Relaxed structures: P63/mmc PdTe(0001) on I222 Ag2BaSnSe4(010)

4 cells of PdTe(0001) on 1 of Ag2BaSnSe4(010), with [1-100] along [100]; the film is strained by +0.1% and −1.2% in the plane and +1.1% along its normal. The learned potential PET-MAD placed the film on the substrate, for up to three pairs of terminations. DFT then relaxed up to 6 Å on each side of the interface, with the rest of the substrate held and the rest of the film rigid, and the same atoms of each slab alone.

The interface (12 Ag, 6 Ba, 20 Pd, 24 Se, 6 Sn and 20 Te atoms), relaxed in r2SCAN+rVV10:
88
Lattice="7.139 0 0 0 8.3494 0 0 0 50.4" pbc="T T F"
Se 5.75 1.61 7.371
Se 1.395 6.733 7.377
Sn 0.005 0.002 8.737
Ag 3.738 1.453 8.912
Ag 3.413 6.893 8.91
Ba 0.001 4.172 9.023
Se 1.546 1.433 10.234
Se 5.599 6.924 10.239
Se 5.044 2.707 11.194
Se 2.097 5.639 11.193
Ba 3.57 0 12.649
Ag 0 2.683 12.649
Sn 3.57 4.175 12.649
Ag 0 5.667 12.649
Se 2.105 2.722 14.127
Se 5.034 5.627 14.127
Se 5.674 1.453 14.91
Se 1.465 6.897 14.91
Sn 0 0 16.388
Ag 3.57 1.492 16.388
Ba 0 4.175 16.388
Ag 3.57 6.858 16.388
Se 1.465 1.453 17.867
Se 5.674 6.897 17.867
Se 5.034 2.722 18.649
Se 2.105 5.627 18.649
Ba 3.57 0 20.128
Ag 0 2.683 20.128
Sn 3.57 4.175 20.128
Ag 0 5.667 20.128
Se 2.105 2.722 21.606
Se 5.034 5.627 21.606
Se 5.674 1.453 22.388
Se 1.465 6.897 22.388
Ag 3.509 1.405 23.75
Ag 3.567 6.724 23.848
Sn 0.028 0.014 23.869
Ba 0.041 4.167 23.92
Se 1.494 1.501 25.312
Se 5.704 6.837 25.256
Se 2.261 5.494 26.135
Se 5.576 2.968 26.782
Ba 3.593 8.3 27.283
Ag 0.311 4.647 27.817
Sn 3.822 4.511 27.95
Se 6.415 6.994 28.599
Se 2.305 2.54 28.755
Ag 6.456 1.633 28.915
Pd 4.384 6.181 29.896
Pd 3.934 1.589 30.423
Pd 0.767 3.517 30.416
Pd 0.555 8.044 30.412
Te 1.992 5.843 31.064
Te 5.414 3.713 31.433
Te 5.313 7.984 31.648
Te 1.729 1.458 31.962
Pd 4.075 5.739 32.864
Pd 4.247 1.641 33.163
Pd 0.352 3.487 33.151
Pd 0.645 7.606 33.151
Te 6.436 5.61 34.421
Te 2.901 3.662 34.484
Te 2.963 7.668 34.543
Te 6.485 1.446 34.679
Pd 4.078 1.447 35.959
Pd 0.509 3.534 35.959
Pd 4.078 5.621 35.959
Pd 0.509 7.709 35.959
Te 1.693 1.444 37.403
Te 5.262 3.532 37.403
Te 1.693 5.619 37.403
Te 5.262 7.707 37.403
Pd 4.079 1.441 38.836
Pd 0.509 3.529 38.836
Pd 4.079 5.616 38.836
Pd 0.509 7.703 38.836
Te 6.469 1.444 40.301
Te 2.9 3.532 40.301
Te 6.469 5.619 40.301
Te 2.9 7.706 40.301
Pd 4.082 1.443 41.728
Pd 0.512 3.53 41.728
Pd 4.082 5.618 41.728
Pd 0.512 7.705 41.728
Te 1.69 1.443 43.008
Te 5.259 3.53 43.008
Te 1.69 5.617 43.008
Te 5.259 7.705 43.008

The strained slab of P63/mmc PdTe(0001) alone (20 Pd and 20 Te atoms), relaxed in r2SCAN+rVV10:
40
Lattice="7.139 0 0 0 8.3494 0 0 0 25.92" pbc="T T F"
Pd 5.677 5.674 6.495
Pd 4.473 1.499 6.85
Te 2.965 5.674 6.848
Pd 0.947 4.1 7.01
Pd 0.946 7.249 7.004
Te 1.905 1.491 7.73
Te 5.659 3.538 7.924
Te 5.656 7.805 7.928
Pd 4.275 5.664 9.238
Pd 4.067 1.477 9.526
Pd 0.632 3.3 9.556
Pd 0.634 8.015 9.558
Te 2.988 3.627 10.806
Te 2.988 7.68 10.806
Te 6.563 5.657 10.858
Te 6.462 1.482 11.007
Pd 4.102 1.48 12.31
Pd 0.532 3.567 12.31
Pd 4.102 5.655 12.31
Pd 0.532 7.742 12.31
Te 1.716 1.478 13.754
Te 5.285 3.565 13.754
Te 1.716 5.653 13.754
Te 5.285 7.74 13.754
Pd 4.102 1.475 15.187
Pd 0.532 3.562 15.187
Pd 4.102 5.649 15.187
Pd 0.532 7.737 15.187
Te 6.492 1.478 16.652
Te 2.923 3.565 16.652
Te 6.492 5.652 16.652
Te 2.923 7.74 16.652
Pd 4.105 1.476 18.08
Pd 0.536 3.564 18.08
Pd 4.105 5.651 18.08
Pd 0.536 7.738 18.08
Te 1.713 1.476 19.36
Te 5.282 3.563 19.36
Te 1.713 5.651 19.36
Te 5.282 7.738 19.36

The interface (12 Ag, 6 Ba, 20 Pd, 24 Se, 6 Sn and 20 Te atoms), relaxed in r2SCAN+rVV10:
88
Lattice="7.139 0 0 0 8.3494 0 0 0 50.4" pbc="T T F"
Se 5.75 1.61 6.78
Se 1.395 6.733 6.786
Sn 0.005 0.002 8.146
Ag 3.738 1.453 8.321
Ag 3.413 6.893 8.319
Ba 0.001 4.172 8.432
Se 1.546 1.433 9.642
Se 5.599 6.924 9.648
Se 5.044 2.707 10.603
Se 2.097 5.639 10.602
Ba 3.57 0 12.058
Ag 0 2.683 12.058
Sn 3.57 4.175 12.058
Ag 0 5.667 12.058
Se 2.105 2.722 13.536
Se 5.034 5.627 13.536
Se 5.674 1.453 14.319
Se 1.465 6.897 14.319
Sn 0 0 15.797
Ag 3.57 1.492 15.797
Ba 0 4.175 15.797
Ag 3.57 6.858 15.797
Se 1.465 1.453 17.276
Se 5.674 6.897 17.276
Se 5.034 2.722 18.058
Se 2.105 5.627 18.058
Ba 3.57 0 19.536
Ag 0 2.683 19.536
Sn 3.57 4.175 19.536
Ag 0 5.667 19.536
Se 2.105 2.722 21.015
Se 5.034 5.627 21.015
Se 5.674 1.453 21.797
Se 1.465 6.897 21.797
Ag 3.584 1.485 23.28
Ba 7.136 4.175 23.285
Ag 3.553 6.867 23.285
Sn 7.127 8.339 23.269
Se 1.479 1.429 24.734
Se 5.651 6.902 24.75
Se 5.06 2.68 25.615
Se 2.032 5.673 25.646
Ag 0.065 2.693 26.956
Ba 3.56 8.342 27.035
Sn 3.551 4.171 27.065
Ag 7.085 5.582 27.081
Se 2.077 2.645 28.468
Se 4.999 5.695 28.485
Te 0.485 5.707 31.007
Te 3.967 7.876 30.99
Te 0.433 1.477 31.059
Te 4.045 3.566 31.112
Pd 6.43 3.609 32.302
Pd 2.844 5.712 32.279
Pd 6.388 7.763 32.3
Pd 2.812 1.528 32.37
Te 5.211 1.519 33.727
Te 1.653 3.627 33.733
Te 5.207 5.684 33.707
Te 1.613 7.775 33.738
Pd 2.789 1.515 35.226
Pd 6.367 3.609 35.196
Pd 2.816 5.695 35.183
Pd 6.368 7.766 35.199
Te 0.403 1.517 36.624
Te 3.972 3.605 36.624
Te 0.403 5.692 36.624
Te 3.972 7.779 36.624
Pd 2.789 1.518 38.065
Pd 6.358 3.606 38.065
Pd 2.789 5.693 38.065
Pd 6.358 7.78 38.065
Te 5.177 1.52 39.498
Te 1.607 3.608 39.498
Te 5.177 5.695 39.498
Te 1.607 7.782 39.498
Pd 2.786 1.52 40.882
Pd 6.356 3.608 40.882
Pd 2.786 5.695 40.882
Pd 6.356 7.783 40.882
Te 0.399 1.504 42.579
Te 3.969 3.591 42.579
Te 0.399 5.679 42.579
Te 3.969 7.766 42.579
Pd 2.791 1.502 43.601
Pd 6.36 3.59 43.601
Pd 2.791 5.677 43.601
Pd 6.36 7.764 43.601

The strained slab of P63/mmc PdTe(0001) alone (20 Pd and 20 Te atoms), relaxed in r2SCAN+rVV10:
40
Lattice="7.139 0 0 0 8.3494 0 0 0 25.6" pbc="T T F"
Te 0.457 1.508 6.537
Te 4.027 3.595 6.537
Te 0.457 5.683 6.537
Te 4.027 7.77 6.537
Pd 2.841 1.508 7.807
Pd 6.411 3.596 7.807
Pd 2.841 5.683 7.807
Pd 6.411 7.771 7.807
Te 5.224 1.51 9.214
Te 1.654 3.597 9.214
Te 5.224 5.684 9.214
Te 1.654 7.772 9.214
Pd 2.823 1.51 10.69
Pd 6.392 3.597 10.69
Pd 2.823 5.684 10.69
Pd 6.392 7.772 10.69
Te 0.435 1.51 12.114
Te 4.005 3.597 12.114
Te 0.435 5.685 12.114
Te 4.005 7.772 12.114
Pd 2.821 1.511 13.555
Pd 6.39 3.598 13.555
Pd 2.821 5.686 13.555
Pd 6.39 7.773 13.555
Te 5.209 1.513 14.988
Te 1.639 3.6 14.988
Te 5.209 5.688 14.988
Te 1.639 7.775 14.988
Pd 2.818 1.513 16.372
Pd 6.388 3.601 16.372
Pd 2.818 5.688 16.372
Pd 6.388 7.775 16.372
Te 0.431 1.497 18.069
Te 4.001 3.584 18.069
Te 0.431 5.672 18.069
Te 4.001 7.759 18.069
Pd 2.823 1.495 19.092
Pd 6.392 3.583 19.092
Pd 2.823 5.67 19.092
Pd 6.392 7.757 19.092
